Relaxed point defects in Mg2Si5N8 (Cc)

Each is one defect in a periodic cell, named by the atoms that it adds and removes. Nearby atoms may have rearranged, and its site needn't be the most stable one. Unless it was free, the lattice is the bulk crystal's, which may come from another functional.

One N vacancy (Mg12N47Si30, charge +3), loosely relaxed in r2SCAN:
89
Lattice="-3.4225 0 8.9078 -7.0522 -8.0329 -0.0057 7.0522 -8.0329 0.0057" pbc="T T T"
Mg 0.01 -9.377 0.002
Mg 0.04 -4.06 0.047
Si 3.021 -10.652 0.129
Si -4.042 -8.02 0.129
Si 3.011 -5.317 0.126
Si -2.634 -10.675 0.701
Si 4.44 -7.973 0.707
Si -2.554 -5.247 0.67
Mg 0.144 -11.999 0.92
N -3.825 -11.888 0.99
N 3.262 -9.192 0.998
N -3.712 -6.545 0.993
N 3.631 -6.545 1.148
N -3.417 -3.858 1.137
N -3.444 -9.241 1.154
Mg 0.28 -6.715 1.169
Mg 0.285 -1.365 1.156
N -1.146 -10.583 1.54
N 5.92 -7.971 1.61
N -1.119 -5.237 1.552
N 0.622 -8.559 2.078
N 0.6 -3.206 2.086
Si 2.253 -9.009 2.401
Si 2.22 -3.679 2.393
Si -4.183 -6.549 2.568
Si -0.676 -9.484 2.832
Si 3.519 -6.309 2.837
Si -0.692 -4.14 2.847
Si -3.477 -3.602 2.832
Si -3.452 -9.12 2.867
Si -1.076 -15.168 3.037
N 2.253 -10.595 3.138
N 2.215 -5.266 3.134
N -4.788 -7.985 3.162
N -1.994 -13.842 3.48
N -3.932 -10.665 3.468
N -1.998 -8.474 3.493
N 3.173 -7.933 3.486
N -4.011 -5.203 3.482
N -1.991 -3.163 3.532
N -0.3 -10.438 4.234
N -0.309 -5.11 4.235
N -7.394 -7.873 4.321
Mg -1.659 -12.025 4.51
Si 1.336 -10.694 4.592
Si -5.723 -8.066 4.623
Mg -1.556 -6.705 4.571
Si 1.316 -5.366 4.599
Mg -1.743 -1.399 4.567
Si -4.306 -10.753 5.163
Si 2.752 -8.03 5.177
Si -4.343 -5.358 5.208
N -5.485 -9.518 5.469
N 1.546 -6.832 5.47
N -5.503 -4.122 5.46
N -5.131 -12.171 5.611
N 1.994 -9.49 5.619
N -5.21 -6.78 5.606
Mg -1.416 -4.032 5.647
Mg -1.383 -9.378 5.692
N -2.816 -10.83 5.97
Mg -8.195 -6.795 5.976
N -2.833 -5.515 5.96
N 4.181 -8.019 6.155
N -1.111 -2.128 6.52
N -1.073 -12.841 6.553
N -1.082 -7.504 6.562
Si -6.519 -9.702 6.843
Si 0.548 -12.335 6.858
Si 0.533 -7.012 6.863
Si -5.22 -12.366 7.303
Si -2.386 -11.907 7.256
Si 1.887 -9.713 7.32
Si -5.205 -7.018 7.317
Si -2.415 -6.579 7.291
Si -2.393 -1.247 7.328
N -6.586 -8.067 7.544
N 0.522 -10.734 7.578
N 0.524 -5.418 7.587
N -5.653 -10.768 7.921
N 1.497 -8.058 7.936
N -5.628 -5.398 7.902
Mg -3.585 -14.99 8.035
N -3.7 -12.913 7.952
N -3.721 -7.558 7.958
N -3.687 -2.209 8.005
N -2.029 -10.92 8.644
N -9.093 -8.247 8.687
N -2.035 -5.598 8.665

One N vacancy (Mg12N47Si30, charge -3), loosely relaxed in r2SCAN:
89
Lattice="-3.4225 0 8.9078 -7.0522 -8.0329 -0.0057 7.0522 -8.0329 0.0057" pbc="T T T"
Si -4.027 -7.708 0.113
Mg 0.268 -14.735 0.163
Si 3.068 -10.802 0.215
Si 3.033 -5.335 0.181
Si -2.65 -10.588 0.676
Si 4.501 -8.019 0.745
Si -2.733 -5.792 0.811
N -3.77 -11.883 1.021
N 3.371 -9.325 1.087
N -3.448 -9.134 1.113
Mg 0.268 -6.74 1.124
Mg 0.308 -1.442 1.07
Mg 0.311 -12.058 1.206
N 3.624 -6.611 1.182
N -3.562 -4.145 1.181
N -1.129 -10.553 1.476
N 5.995 -7.91 1.576
N -1.096 -5.249 1.596
N 0.665 -8.599 2.066
N 0.654 -13.856 2.195
N 0.685 -3.118 2.21
Si -4.67 -6.371 2.322
Si 2.291 -9.071 2.421
Si 2.278 -3.667 2.431
Si -0.677 -9.504 2.789
Si -3.484 -9.005 2.82
Si -0.632 -4.067 2.783
Si -0.648 -14.807 2.886
Si 3.585 -6.347 2.884
Si -3.467 -3.733 2.867
N 2.259 -10.661 3.166
N -4.767 -7.95 3.194
N 2.255 -5.274 3.167
Mg -1.891 -6.409 3.332
N -1.967 -3.092 3.429
N -1.976 -13.82 3.466
N -3.852 -10.633 3.474
N -1.953 -8.494 3.456
N 3.124 -7.959 3.493
N -3.808 -5.264 3.642
N -0.328 -10.467 4.192
N -0.344 -5.096 4.203
N -7.334 -7.736 4.284
Mg -1.703 -1.237 4.403
Mg -1.657 -12.053 4.541
Si 1.295 -10.749 4.595
Si -5.687 -8.032 4.62
Si 1.281 -5.381 4.6
Si -4.303 -10.748 5.159
Si 2.722 -8.067 5.186
Si -4.307 -5.359 5.278
N -5.51 -9.55 5.423
Mg -1.508 -9.173 5.48
N 1.517 -6.85 5.479
N -5.577 -4.175 5.457
N -5.108 -12.197 5.622
N 1.882 -9.503 5.623
Mg -1.491 -4.023 5.551
N -5.045 -6.842 5.668
N -2.82 -10.783 6.016
N 4.221 -8.177 5.977
Mg -8.236 -6.851 5.99
N -2.967 -5.229 6.328
N -1.121 -2.181 6.455
N -1.091 -12.837 6.572
N -1.113 -7.499 6.651
Si -6.561 -9.707 6.795
Si 0.549 -12.389 6.912
Si 0.51 -7.031 6.893
Si -5.189 -12.385 7.337
Si -2.39 -11.891 7.315
Si 1.834 -9.72 7.333
Si -2.394 -6.555 7.327
Si -2.412 -1.269 7.257
N -6.637 -8.083 7.406
Si -5.233 -7.038 7.396
N 0.554 -5.437 7.641
N 0.559 -10.819 7.668
N -5.683 -10.765 7.896
N 1.395 -8.132 7.946
N -5.57 -5.381 7.929
N -3.72 -2.253 7.937
N -3.683 -12.884 8.01
N -3.697 -7.568 8.007
Mg -3.674 -4.329 8.397
N -9.069 -8.351 8.608
N -1.999 -10.931 8.707
N -2.009 -5.622 8.754
Mg -3.391 -9.42 8.899

One N vacancy (Mg12N47Si30, charge +1), loosely relaxed in r2SCAN:
89
Lattice="-3.4225 0 8.9078 -7.0522 -8.0329 -0.0057 7.0522 -8.0329 0.0057" pbc="T T T"
Mg 0.021 -4.102 0.007
Si 3.028 -10.686 0.146
Si -4.038 -7.987 0.124
Si 3.03 -5.336 0.144
Si -2.634 -10.667 0.72
Si 4.456 -8.007 0.75
Si -2.603 -5.327 0.704
N -3.83 -11.887 0.991
N 3.256 -9.221 1.007
N -3.811 -6.528 0.988
Mg 0.259 -12.104 1.125
Mg 0.258 -1.415 1.098
N -3.435 -9.212 1.165
Mg 0.313 -6.74 1.197
N 3.656 -6.554 1.174
N -3.401 -3.885 1.159
N -1.145 -10.627 1.544
N -1.114 -5.271 1.527
N 5.926 -7.978 1.633
N 0.613 -13.947 2.044
N 0.612 -8.605 2.052
N 0.606 -3.236 2.068
Si 2.244 -9.041 2.399
Si -4.804 -6.325 2.385
Si 2.238 -3.671 2.409
Si -0.682 -9.526 2.821
Si -0.688 -4.162 2.824
Si -0.671 -14.835 2.851
Si -3.456 -9.005 2.877
Si 3.57 -6.344 2.877
Si -3.474 -3.656 2.865
N 2.257 -10.627 3.152
N -4.719 -7.867 3.24
N 2.257 -5.258 3.162
N -1.983 -13.867 3.538
N -3.949 -10.603 3.467
N -1.949 -8.521 3.522
N 3.101 -7.949 3.466
N -3.953 -5.26 3.466
N -1.97 -3.158 3.528
N -0.299 -10.493 4.213
N -0.309 -5.134 4.216
N -7.28 -7.662 4.31
Mg -1.712 -11.981 4.441
Mg -1.664 -6.672 4.447
Mg -1.656 -1.249 4.436
Si 1.322 -10.764 4.59
Si -5.671 -7.982 4.649
Si 1.323 -5.366 4.61
Si -4.299 -10.716 5.166
Si 2.728 -8.083 5.158
Si -4.348 -5.441 5.156
N -5.546 -4.238 5.445
N -5.412 -9.415 5.525
N 1.58 -6.826 5.487
Mg -1.499 -14.649 5.616
N -5.186 -12.111 5.613
N 1.913 -9.523 5.624
Mg -1.384 -9.351 5.612
Mg -1.458 -3.981 5.563
N -2.817 -10.821 5.983
N 4.227 -8.164 5.966
N -2.865 -5.581 5.955
N -1.102 -12.842 6.547
N -1.045 -7.506 6.537
N -1.064 -2.128 6.495
Si 0.516 -12.381 6.869
Si -6.501 -9.691 6.859
Si 0.574 -7.024 6.884
Si -5.203 -12.37 7.318
Si -2.401 -11.918 7.283
Si 1.877 -9.725 7.331
Si -5.175 -7.04 7.306
Si -2.369 -6.623 7.273
Si -2.382 -1.219 7.254
N 0.546 -10.794 7.605
N -6.52 -8.08 7.571
N 0.544 -5.427 7.61
N -5.637 -10.761 7.939
N -3.683 -7.619 7.873
N -5.627 -5.442 7.895
N -3.701 -12.909 7.953
N 1.468 -8.104 7.962
N -3.665 -2.232 7.953
N -9.082 -8.276 8.648
N -2.022 -10.96 8.679
N -2.022 -5.643 8.663
Mg -3.451 -14.802 8.889
Mg -3.451 -9.468 8.891

One N vacancy (Mg12N47Si30, charge -1), loosely relaxed in r2SCAN:
89
Lattice="-3.4225 0 8.9078 -7.0522 -8.0329 -0.0057 7.0522 -8.0329 0.0057" pbc="T T T"
Mg -0.055 -4.072 0.017
Si -4.02 -7.962 0.08
Si 3.017 -5.327 0.123
Si 3.047 -10.675 0.157
Si -2.606 -10.672 0.667
Si 4.466 -8.012 0.762
Si -2.621 -5.294 0.788
N -3.816 -11.883 0.977
N 3.247 -9.206 1.019
N -3.834 -6.505 0.958
Mg 0.263 -12.116 1.115
N -3.375 -9.216 1.072
Mg 0.265 -6.771 1.105
N 3.65 -6.55 1.165
N -3.378 -3.833 1.205
Mg 0.522 -1.234 1.424
N -1.136 -10.639 1.532
N 5.929 -7.964 1.65
N -1.152 -5.33 1.676
N 0.584 -13.92 2.06
N 0.607 -8.61 2.076
N 0.608 -3.233 2.101
Si 2.234 -9.062 2.421
Si -4.835 -6.358 2.367
Si 2.248 -3.7 2.404
Si -0.698 -9.529 2.818
Si -3.495 -9.048 2.773
Si -0.693 -14.818 2.874
N -4.925 -8.078 2.891
Si 3.56 -6.351 2.878
Si -0.683 -4.142 2.888
Si -3.484 -3.702 2.915
N 2.247 -10.656 3.175
N 2.239 -5.276 3.16
N -3.926 -10.629 3.436
N -3.893 -5.339 3.439
N -2.005 -13.855 3.548
N -2.016 -8.511 3.475
N 3.091 -7.953 3.471
N -1.985 -3.163 3.584
Mg -1.945 -6.459 4.041
N -0.314 -10.479 4.221
N -7.287 -7.685 4.294
N -0.317 -5.118 4.275
Mg -1.676 -12.008 4.504
Si -5.593 -7.848 4.505
Mg -1.612 -1.272 4.487
Si 1.311 -10.817 4.613
Si 1.314 -5.369 4.625
Si -4.288 -10.674 5.144
Si 2.733 -8.094 5.166
Si -4.535 -5.804 5.207
N -5.568 -4.322 5.431
N -5.347 -9.317 5.467
N 1.592 -6.825 5.51
N -5.161 -12.089 5.586
N 1.899 -9.531 5.619
Mg -1.414 -9.265 5.569
Mg -1.536 -4.049 5.638
Mg -1.395 -14.705 5.704
N -2.882 -5.753 5.865
N -2.803 -10.808 5.981
N 4.234 -8.17 5.978
N -1.017 -2.108 6.496
N -1.077 -12.843 6.585
N -1.012 -7.598 6.728
Si -6.448 -9.592 6.807
Si 0.564 -12.383 6.908
Si 0.581 -7.036 6.913
Si -5.192 -12.345 7.288
Si -2.383 -11.907 7.287
Si 1.908 -9.729 7.331
Si -5.137 -6.884 7.319
Si -2.374 -6.658 7.267
Si -2.37 -1.244 7.266
N -6.525 -7.994 7.535
N 0.559 -10.768 7.615
N 0.564 -5.414 7.606
N -3.698 -12.901 7.938
N -5.599 -10.724 7.89
N -3.636 -2.283 7.872
N 1.54 -8.092 7.984
N -3.687 -7.581 8.024
N -5.579 -5.309 8.052
N -2.038 -5.57 8.625
N -2.007 -10.964 8.693
N -9.08 -8.283 8.653
Mg -3.517 -14.851 8.832
Mg -3.441 -9.462 8.886

One N vacancy (Mg12N47Si30, charge +2, atomic moments summing to 0.4 μB), loosely relaxed in r2SCAN:
89
Lattice="-3.4225 0 8.9078 -7.0522 -8.0329 -0.0057 7.0522 -8.0329 0.0057" pbc="T T T"
Mg 0.015 -9.411 0.013
Mg 0.006 -4.088 0.035
Si 3.029 -10.663 0.144
Si -4.045 -8.01 0.132
Si 3.015 -5.314 0.138
Si -2.621 -10.667 0.711
Si 4.447 -7.974 0.718
Si -2.594 -5.286 0.705
Mg 0.181 -12.076 0.976
N -3.823 -11.877 0.993
N 3.267 -9.196 1.009
N -3.803 -6.526 0.984
N -3.398 -9.211 1.154
Mg 0.269 -6.742 1.158
N 3.639 -6.545 1.161
N -3.41 -3.862 1.157
Mg 0.294 -1.379 1.162
N -1.126 -10.609 1.538
N 5.932 -7.97 1.604
N -1.132 -5.268 1.559
N 0.629 -8.578 2.084
N 0.602 -3.231 2.077
Si 2.262 -9.015 2.417
Si 2.233 -3.67 2.404
Si -4.635 -6.407 2.452
Si -0.674 -9.51 2.838
Si -0.687 -4.161 2.839
Si -3.453 -9.044 2.864
Si 3.557 -6.317 2.854
Si -3.474 -3.631 2.854
Si -0.911 -15.055 2.968
N 2.275 -10.596 3.161
N -4.809 -7.964 3.152
N 2.255 -5.257 3.158
N -1.962 -13.83 3.473
N -3.943 -10.621 3.461
N -1.972 -8.508 3.526
N 3.18 -7.939 3.502
N -3.977 -5.228 3.481
N -1.978 -3.172 3.536
N -0.285 -10.468 4.232
N -0.3 -5.122 4.229
N -7.381 -7.846 4.307
Mg -1.645 -12.029 4.514
Mg -1.627 -6.677 4.504
Mg -1.754 -1.341 4.488
Si 1.345 -10.709 4.605
Si -5.715 -8.066 4.618
Si 1.324 -5.365 4.603
Si -4.303 -10.744 5.157
Si 2.747 -8.029 5.189
Si -4.327 -5.37 5.192
N -5.482 -9.514 5.476
N 1.551 -6.827 5.479
N -5.484 -4.131 5.48
N -5.136 -12.161 5.614
N 1.979 -9.486 5.628
Mg -1.408 -9.35 5.621
N -5.182 -6.791 5.614
Mg -1.423 -4.003 5.606
Mg -8.216 -6.784 5.934
N -2.811 -10.831 5.972
N -2.824 -5.496 5.97
N 4.175 -8.014 6.164
N -1.084 -7.502 6.55
N -1.107 -2.117 6.494
N -1.065 -12.843 6.556
Si -6.521 -9.696 6.844
Si 0.559 -12.347 6.875
Si 0.528 -7.01 6.863
Si -5.216 -12.365 7.308
Si -2.381 -11.91 7.264
Si 1.883 -9.716 7.327
Si -5.197 -7.023 7.322
Si -2.404 -6.577 7.288
Si -2.391 -1.257 7.316
N -6.583 -8.063 7.546
N 0.533 -10.748 7.597
N 0.529 -5.419 7.599
N -3.696 -12.917 7.947
N -5.655 -10.766 7.924
N 1.486 -8.063 7.94
N -5.627 -5.413 7.929
N -3.709 -7.567 7.965
N -3.687 -2.224 7.992
Mg -3.581 -14.999 8.078
N -2.02 -10.945 8.664
N -9.09 -8.283 8.687
N -2.032 -5.608 8.677

One N vacancy (Mg12N47Si30, charge -2, atomic moments summing to 0.3 μB), loosely relaxed in r2SCAN:
89
Lattice="-3.4225 0 8.9078 -7.0522 -8.0329 -0.0057 7.0522 -8.0329 0.0057" pbc="T T T"
Mg -0.049 -4.072 0.006
Si -4.02 -7.969 0.098
Si 3.024 -5.334 0.137
Si 3.054 -10.678 0.15
Si -2.603 -10.675 0.672
Si 4.48 -8.012 0.765
Si -2.624 -5.302 0.772
N -3.803 -11.894 0.994
N 3.264 -9.212 1.019
N -3.838 -6.508 0.973
Mg 0.273 -12.114 1.108
N -3.379 -9.228 1.081
Mg 0.25 -6.771 1.104
N 3.662 -6.555 1.175
N -3.381 -3.839 1.196
N -1.119 -10.641 1.513
Mg -6.496 -9.243 1.467
N 5.941 -7.958 1.649
N -1.138 -5.299 1.633
N 0.581 -13.911 2.048
N 0.629 -8.615 2.053
N 0.622 -3.231 2.112
Si 2.25 -9.064 2.418
Si -4.847 -6.368 2.403
Si 2.258 -3.698 2.417
Si -0.682 -9.525 2.792
Si -3.498 -9.031 2.795
N -4.96 -8.104 2.84
Si -0.665 -14.83 2.898
Si 3.573 -6.353 2.888
Si -0.68 -4.148 2.878
Si -3.473 -3.701 2.909
N 2.255 -10.654 3.173
N 2.247 -5.281 3.167
N -3.915 -10.629 3.448
N -1.979 -8.494 3.417
N -3.852 -5.334 3.429
N 3.095 -7.952 3.475
N -1.991 -13.862 3.557
N -1.972 -3.148 3.567
Mg -2.007 -6.491 4.145
N -0.315 -10.458 4.213
N -7.245 -7.704 4.301
N -0.334 -5.135 4.267
Mg -1.666 -12.005 4.513
Si -5.494 -7.833 4.529
Mg -1.572 -1.269 4.499
Si 1.311 -10.809 4.612
Si 1.302 -5.377 4.621
Si -4.311 -10.675 5.152
Si 2.739 -8.091 5.17
Si -4.539 -5.834 5.165
N -5.565 -4.303 5.42
N -5.427 -9.379 5.455
Mg -1.512 -9.217 5.506
N 1.58 -6.834 5.505
N -5.16 -12.115 5.59
N 1.908 -9.526 5.618
Mg -1.563 -4.024 5.624
Mg -1.345 -14.719 5.705
N -2.921 -5.629 5.935
N -2.816 -10.813 5.98
N 4.238 -8.156 5.987
N -1.052 -2.122 6.514
N -1.079 -12.841 6.579
N -1.043 -7.561 6.683
Si -6.48 -9.617 6.809
Si 0.57 -12.387 6.887
Si 0.563 -7.039 6.903
Si -5.195 -12.357 7.291
Si -2.384 -11.906 7.281
Si 1.899 -9.731 7.327
Si -5.152 -6.914 7.283
Si -2.4 -6.622 7.266
Si -2.386 -1.237 7.279
N -6.538 -8.018 7.543
N 0.561 -10.777 7.612
N 0.565 -5.426 7.616
N -3.696 -12.898 7.945
N -5.62 -10.743 7.892
N -3.651 -2.271 7.886
N 1.515 -8.096 7.977
N -3.698 -7.571 8.028
N -5.598 -5.333 8.027
N -2.002 -10.96 8.685
N -9.081 -8.283 8.662
N -2.029 -5.579 8.651
Mg -3.493 -14.838 8.867
Mg -3.43 -9.454 8.875

One Mg vacancy (Mg11N48Si30, charge -1, atomic moments summing to 0.7 μB), loosely relaxed in r2SCAN:
89
Lattice="-3.4225 0 8.9078 -7.0522 -8.0329 -0.0057 7.0522 -8.0329 0.0057" pbc="T T T"
Mg 0.009 -9.482 0.011
Si 3.021 -10.675 0.146
Si -3.999 -8.002 0.134
Si 3.049 -5.324 0.148
Si -2.6 -10.678 0.702
Si -2.629 -5.318 0.707
Si 4.475 -7.994 0.755
Mg 0.176 -12.328 0.96
N -3.821 -11.869 0.986
N 3.239 -9.205 1.012
N -3.843 -6.525 0.997
Mg 0.262 -6.772 1.127
Mg 0.218 -1.332 1.106
N -3.336 -9.2 1.167
N 3.693 -6.531 1.181
N -3.41 -3.871 1.165
N -1.113 -10.674 1.53
N -1.133 -5.281 1.526
N 5.821 -8.098 1.804
N 0.6 -3.237 2.042
N 0.613 -8.615 2.062
N 0.599 -13.89 2.267
Si 2.249 -9.042 2.414
Si -4.835 -6.347 2.422
Si 2.23 -3.673 2.391
Si -0.674 -9.559 2.812
Si -0.684 -4.169 2.803
Si -0.683 -14.862 2.887
Si -3.468 -9.015 2.873
Si 3.582 -6.338 2.885
Si -3.466 -3.671 2.868
N 2.255 -5.262 3.144
N 2.305 -10.606 3.194
N -4.781 -7.94 3.157
N -3.96 -10.611 3.441
N -1.953 -8.533 3.519
N 3.096 -7.939 3.488
N -3.894 -5.279 3.475
N -1.957 -3.166 3.508
N -1.994 -13.876 3.575
N -0.282 -10.491 4.214
N -0.306 -5.142 4.191
N -7.339 -7.753 4.304
Mg -1.728 -1.209 4.263
Mg -1.645 -12.018 4.466
Mg -1.699 -6.642 4.459
Si 1.341 -10.729 4.608
Si -5.709 -8.031 4.609
Si 1.322 -5.37 4.591
Si -4.315 -10.726 5.14
Si 2.723 -8.056 5.189
Si -4.284 -5.37 5.173
N -5.478 -9.491 5.467
N 1.569 -6.812 5.491
N -5.467 -4.149 5.48
N -5.184 -12.128 5.58
N 1.874 -9.467 5.636
Mg -1.388 -9.327 5.579
N -5.074 -6.809 5.623
Mg -1.402 -3.954 5.554
Mg -1.449 -14.688 5.673
N -2.806 -10.793 5.927
N 4.228 -8.175 5.986
N -2.799 -5.438 6.01
N -1.074 -12.811 6.502
N -1.07 -7.477 6.519
N -1.077 -2.144 6.495
Si -6.518 -9.683 6.836
Si 0.548 -12.372 6.862
Si 0.566 -7.02 6.893
Si -2.404 -11.889 7.239
Si -5.197 -12.366 7.286
Si 1.848 -9.705 7.339
Si -5.17 -7.031 7.319
Si -2.37 -6.565 7.286
Si -2.392 -1.257 7.259
N 0.54 -10.793 7.613
N -6.507 -8.085 7.582
N 0.535 -5.415 7.599
N -3.701 -12.81 7.875
N -5.666 -10.76 7.915
N -5.64 -5.431 7.927
N -3.703 -2.234 7.943
N 1.384 -8.132 7.967
N -3.674 -7.565 7.978
N -2.014 -10.958 8.658
N -8.983 -8.474 8.689
N -2.003 -5.626 8.702
Mg -3.407 -4.088 8.901

One Si vacancy (Mg12N48Si29, charge -4), loosely relaxed in r2SCAN:
89
Lattice="-3.4225 0 8.9078 -7.0522 -8.0329 -0.0057 7.0522 -8.0329 0.0057" pbc="T T T"
Si -4.043 -7.993 0.083
Si 2.942 -5.26 0.086
Si 3.019 -10.661 0.167
Si -2.608 -10.641 0.717
Si 4.354 -7.943 0.686
Si -2.589 -5.288 0.701
Mg 0.189 -6.874 0.938
N -3.85 -6.484 0.933
N -3.846 -11.835 0.978
N 3.184 -9.168 1.003
Mg 0.221 -12.191 1.142
N 3.522 -6.514 1.129
Mg 0.127 -1.473 1.139
N -3.333 -9.166 1.151
N -3.348 -3.801 1.2
N 5.835 -7.934 1.49
N -1.116 -10.653 1.562
N -1.162 -5.387 1.666
N 0.588 -14.028 2.024
N 0.575 -3.243 2.131
N 0.607 -8.574 2.205
Si 2.241 -8.983 2.447
Si -4.813 -6.344 2.377
Si 2.219 -3.64 2.407
Si -0.72 -14.936 2.807
Si 3.596 -6.289 2.844
Si -0.669 -9.548 2.866
Si -3.448 -9.002 2.857
Si -0.688 -4.223 2.86
Si -3.478 -3.66 2.894
N 2.321 -10.55 3.207
N -4.718 -7.912 3.153
N 2.304 -5.204 3.182
N -1.928 -13.82 3.386
N -4.032 -5.212 3.437
N -3.949 -10.586 3.452
N 3.155 -7.885 3.48
N -1.953 -8.567 3.558
N -1.972 -3.222 3.582
N -7.393 -8.027 4.052
N -0.267 -10.531 4.245
N -0.265 -5.143 4.278
Mg -1.66 -6.693 4.437
Si -5.753 -8.022 4.543
Mg -1.689 -1.375 4.547
Mg -1.553 -12.147 4.574
Si 1.378 -10.665 4.634
Si 1.375 -5.324 4.617
Si -4.286 -10.692 5.163
Si 2.846 -7.986 5.197
Si -4.471 -5.442 5.153
N -5.668 -6.564 5.328
N -5.448 -9.456 5.477
N 1.701 -6.733 5.521
N -5.134 -12.097 5.625
N 1.899 -9.356 5.612
Mg -1.507 -4.111 5.643
N -5.358 -3.997 5.568
Mg -1.349 -9.371 5.695
N -2.928 -5.687 5.873
N -2.781 -10.879 5.985
N 4.32 -8.148 6.037
Mg -7.675 -6.852 6.022
N -0.982 -7.437 6.405
N -1.11 -2.257 6.535
N -0.991 -12.848 6.582
Si 0.585 -6.954 6.824
Si -6.529 -9.64 6.855
Si -6.405 -4.271 6.926
Si -2.432 -6.714 7.239
Si -5.181 -12.346 7.317
Si -2.348 -11.982 7.293
Si 1.823 -9.631 7.305
Si -2.37 -1.247 7.32
N -6.807 -8.116 7.474
N 0.427 -10.62 7.554
N 0.546 -5.375 7.602
N -5.594 -10.736 7.939
N 1.413 -8.026 7.929
N -3.757 -2.198 7.945
N -3.694 -12.946 7.954
N -5.479 -5.084 8.045
N -3.312 -7.845 8.052
N -2.072 -5.489 8.512
Mg -3.674 -4.215 8.609
N -2.015 -11.072 8.733
Mg -3.483 -9.592 8.804
N -9.138 -8.377 8.789
Mg -3.465 -14.871 8.899

One Si vacancy (Mg12N48Si29, charge -3, atomic moments summing to 0.7 μB), loosely relaxed in r2SCAN:
89
Lattice="-3.4225 0 8.9078 -7.0522 -8.0329 -0.0057 7.0522 -8.0329 0.0057" pbc="T T T"
Si -4.027 -7.991 0.087
Si 2.953 -5.277 0.1
Si 3.013 -10.65 0.158
Si -2.622 -10.654 0.72
Si 4.373 -7.945 0.692
Si -2.601 -5.281 0.698
N -3.848 -6.482 0.936
N -3.869 -11.838 0.963
N 3.175 -9.151 0.986
Mg 0.162 -6.834 1.035
Mg 0.229 -12.195 1.147
N 3.556 -6.507 1.136
Mg 0.153 -1.459 1.136
N -3.327 -9.171 1.153
N -3.36 -3.794 1.192
N 5.852 -7.941 1.498
N -1.129 -10.669 1.562
N -1.182 -5.382 1.675
N 0.592 -14.029 2.03
N 0.567 -3.254 2.108
N 0.595 -8.58 2.152
Si 2.236 -8.981 2.433
Si -4.81 -6.348 2.38
Si 2.212 -3.645 2.404
Si -0.713 -14.94 2.818
Si -0.672 -9.559 2.852
Si -3.446 -9.011 2.858
Si 3.6 -6.291 2.853
Si -0.7 -4.211 2.858
Si -3.484 -3.652 2.886
N 2.315 -10.544 3.198
N -4.709 -7.916 3.153
N 2.292 -5.212 3.175
N -1.927 -13.831 3.401
N -3.953 -10.595 3.449
N -4.023 -5.21 3.437
N 3.136 -7.885 3.477
N -1.945 -8.571 3.557
N -1.98 -3.21 3.58
N -7.376 -8.028 4.063
N -0.263 -10.534 4.23
N -0.277 -5.139 4.272
Mg -1.682 -6.682 4.4
Si -5.739 -8.028 4.547
Mg -1.703 -1.349 4.534
Mg -1.534 -12.165 4.578
Si 1.379 -10.665 4.631
Si 1.364 -5.326 4.615
Si -4.483 -5.434 5.14
Si -4.276 -10.703 5.162
Si 2.834 -7.988 5.196
N -5.636 -6.582 5.346
N -5.423 -9.458 5.487
N 1.665 -6.746 5.512
N -5.132 -12.105 5.624
N 1.89 -9.358 5.614
Mg -1.502 -4.059 5.601
N -5.36 -3.999 5.561
Mg -1.325 -9.392 5.668
N -2.928 -5.663 5.872
N -2.772 -10.88 5.989
N 4.309 -8.149 6.031
Mg -7.661 -6.863 6.031
N -1.018 -7.452 6.458
N -1.097 -2.242 6.538
N -0.975 -12.855 6.596
Si 0.578 -6.959 6.835
Si -6.518 -9.638 6.853
Si -6.391 -4.271 6.933
Si -2.418 -6.637 7.199
Si -5.179 -12.353 7.316
Si -2.338 -11.99 7.295
Si 1.83 -9.633 7.309
Si -2.372 -1.244 7.313
N -6.742 -8.11 7.495
N 0.435 -10.621 7.554
N 0.524 -5.37 7.594
N -5.582 -10.735 7.943
N 1.416 -8.024 7.929
N -3.746 -2.199 7.944
N -3.692 -12.948 7.952
N -3.391 -7.819 8.025
N -5.449 -5.082 8.053
N -2.082 -5.568 8.561
N -2.025 -11.05 8.725
Mg -3.671 -4.193 8.681
Mg -3.553 -9.656 8.796
N -9.117 -8.369 8.77
Mg -3.449 -14.868 8.901
